Relaxed point defects in Zr2Mo2C3 (C2/m)

Each is one defect in a periodic cell, named by the atoms that it adds and removes. Nearby atoms may have rearranged, and its site needn't be the most stable one. Unless it was free, the lattice is the bulk crystal's, which may come from another functional.

Bi in place of one Zr atom (BiC27Mo18Zr17), relaxed in PBEsol:
63
Lattice="0 -9.525 0 -7.1184 4.7625 5.1597 -9.2334 0 -5.2354" pbc="T T T"
C -7.015 -7.908 -3.889
C -6.911 -4.763 -3.919
C -7.015 -1.617 -3.889
Mo -8.244 -6.323 -3.449
Mo -8.244 -3.202 -3.449
Mo -8.27 0 -3.44
Mo -6.529 -7.918 -1.802
Mo -11.955 -6.331 -1.835
Mo -6.495 -4.763 -1.828
Mo -11.955 -3.194 -1.835
Mo -6.529 -1.607 -1.802
Mo -11.954 0 -1.83
C -13.231 -4.763 -1.408
C -13.237 -1.599 -1.366
C -13.237 1.599 -1.366
C -7.794 -6.338 -1.349
C -7.794 -3.187 -1.349
C -7.793 0 -1.343
Zr -9.374 -4.763 -0.863
Zr -14.834 -3.185 -0.857
Zr -9.377 -1.572 -0.859
Zr -14.836 0 -0.864
Zr -9.377 1.572 -0.859
Zr -14.834 3.185 -0.857
Zr -3.932 -6.354 -0.842
Zr -3.932 -3.171 -0.842
Zr -3.925 0 -0.815
C -10.854 -6.389 -0.102
C -5.448 -4.763 -0.061
C -10.854 -3.136 -0.102
C -5.447 -7.936 -0.036
C -0.012 -6.346 -0.006
C -0.012 -3.179 -0.006
C -5.447 -1.589 -0.036
C -10.92 0 -0.042
C -0.018 0 -0.007
Zr -12.426 -1.604 0.739
Zr -12.426 1.604 0.739
Zr -1.536 -7.936 0.78
Zr -6.95 -6.348 0.753
Zr -1.543 -4.763 0.775
Zr -6.95 -3.177 0.753
Zr -1.536 -1.589 0.78
Zr -6.949 0 0.765
C -8.536 -1.561 1.248
C -8.536 1.561 1.248
C -3.131 -6.348 1.285
Bi -12.171 -4.763 1.293
C -8.539 -4.763 1.251
C -3.131 -3.177 1.285
C -3.129 0 1.298
Mo -4.423 -4.763 1.722
Mo -9.784 -3.143 1.711
Mo -9.845 0 1.724
Mo -9.784 3.143 1.711
Mo -4.422 -1.592 1.763
Mo -4.422 1.592 1.763
Mo -8.137 -4.763 3.358
Mo -8.141 -1.577 3.362
Mo -8.141 1.577 3.362
C -9.438 -3.174 3.821
C -9.449 0 3.824
C -9.438 3.174 3.821

Bi in place of one Mo atom (BiC27Mo17Zr18), relaxed in PBEsol:
63
Lattice="0 -9.525 0 -7.1184 4.7625 5.1597 -9.2334 0 -5.2354" pbc="T T T"
Mo -8.128 -6.367 -3.466
Mo -8.128 -3.158 -3.466
Bi -8.809 0 -3.224
Mo -6.428 -7.941 -1.784
Mo -11.946 -6.348 -1.833
Mo -6.464 -4.763 -1.812
Mo -11.946 -3.177 -1.833
Mo -6.428 -1.584 -1.784
Mo -11.914 0 -1.846
C -7.763 -6.351 -1.358
C -13.235 -4.763 -1.358
C -7.763 -3.175 -1.358
C -13.211 -1.582 -1.363
C -13.211 1.582 -1.363
C -2.327 -4.763 -1.306
C -7.652 0 -1.205
Zr -9.378 -4.763 -0.857
Zr -14.828 -3.171 -0.883
Zr -14.826 0 -0.887
Zr -14.828 3.171 -0.883
Zr -3.94 -6.343 -0.821
Zr -3.94 -3.182 -0.821
Zr -9.358 -1.621 -0.778
Zr -3.938 0 -0.813
Zr -9.358 1.621 -0.778
C -10.91 -6.338 -0.06
C -10.91 -3.188 -0.06
C -16.335 -1.591 -0.073
C -10.872 0 -0.057
C -16.335 1.591 -0.073
C -5.449 -4.763 -0.018
C -5.445 -1.585 0
C -5.445 1.585 0
Zr -1.567 -7.9 0.711
Zr -12.368 -1.565 0.73
Zr -1.567 -1.625 0.711
Zr -12.368 1.565 0.73
Zr -6.97 -6.34 0.769
Zr -12.457 -4.763 0.771
Zr -1.517 -4.763 0.786
Zr -6.97 -3.185 0.769
Zr -6.931 0 0.853
C -8.592 -4.763 1.215
C -13.995 0 1.236
C -3.113 -6.332 1.288
C -3.113 -3.193 1.288
C -13.965 -3.082 1.253
C -8.554 -1.588 1.286
C -3.118 0 1.278
C -8.554 1.588 1.286
C -13.965 3.082 1.253
Mo -9.875 -3.163 1.723
Mo -9.875 3.163 1.723
Mo -4.413 -4.763 1.763
Mo -4.396 -1.592 1.779
Mo -9.856 0 1.75
Mo -4.396 1.592 1.779
Mo -8.239 -4.763 3.29
Mo -8.16 -1.579 3.358
Mo -8.16 1.579 3.358
C -9.486 -3.162 3.808
C -9.486 3.162 3.808
C -7.135 -4.763 4.926

Bi in place of one C atom (BiC26Mo18Zr18), relaxed in PBEsol:
63
Lattice="0 -9.525 0 -7.1184 4.7625 5.1597 -9.2334 0 -5.2354" pbc="T T T"
Mo -8.202 0 -3.641
Mo -8.208 -6.338 -3.473
Mo -8.208 -3.187 -3.473
Mo -6.154 -7.534 -1.985
Mo -6.154 -1.991 -1.985
Mo -11.935 0 -1.856
Mo -11.969 -6.338 -1.841
Mo -6.41 -4.763 -1.833
Mo -11.969 -3.187 -1.841
C -7.776 -6.317 -1.374
C -13.259 -4.763 -1.383
C -7.776 -3.208 -1.374
C -13.242 -1.583 -1.405
C -13.242 1.583 -1.405
C -2.358 -7.952 -1.29
C -2.331 -4.763 -1.286
C -2.358 -1.573 -1.29
Bi -7.475 0 -1.158
Zr -9.366 -4.763 -0.857
Zr -14.848 -3.155 -0.933
Zr -14.844 0 -0.903
Zr -14.848 3.155 -0.933
Zr -3.898 -6.328 -0.76
Zr -3.898 -3.197 -0.76
Zr -9.526 -1.719 -0.822
Zr -3.966 0 -0.809
Zr -9.526 1.719 -0.822
C -10.887 0 -0.069
C -5.444 -7.897 -0.03
C -0.015 -6.353 -0.006
C -10.942 -6.322 -0.037
C -5.458 -4.763 -0.005
C -10.942 -3.203 -0.037
C -0.015 -3.172 -0.006
C -5.444 -1.628 -0.03
Zr -12.437 -4.763 0.724
Zr -12.433 -1.564 0.681
Zr -12.433 1.564 0.681
Zr -1.522 -7.94 0.805
Zr -7.006 -6.352 0.759
Zr -1.508 -4.763 0.825
Zr -7.006 -3.173 0.759
Zr -1.522 -1.585 0.805
C -14.034 -3.145 1.175
C -14.041 0 1.206
C -14.034 3.145 1.175
C -3.11 -6.336 1.322
C -8.622 -4.763 1.264
C -3.11 -3.189 1.322
C -8.603 -1.586 1.289
C -3.12 0 1.286
C -8.603 1.586 1.289
Zr -6.897 0 1.391
Mo -4.429 -4.763 1.76
Mo -9.926 -3.173 1.782
Mo -4.404 -1.582 1.752
Mo -9.902 0 1.751
Mo -4.404 1.582 1.752
Mo -9.926 3.173 1.782
Mo -8.215 -4.763 3.352
Mo -8.194 -1.596 3.41
Mo -8.194 1.596 3.41
C -7.137 -4.763 5.087
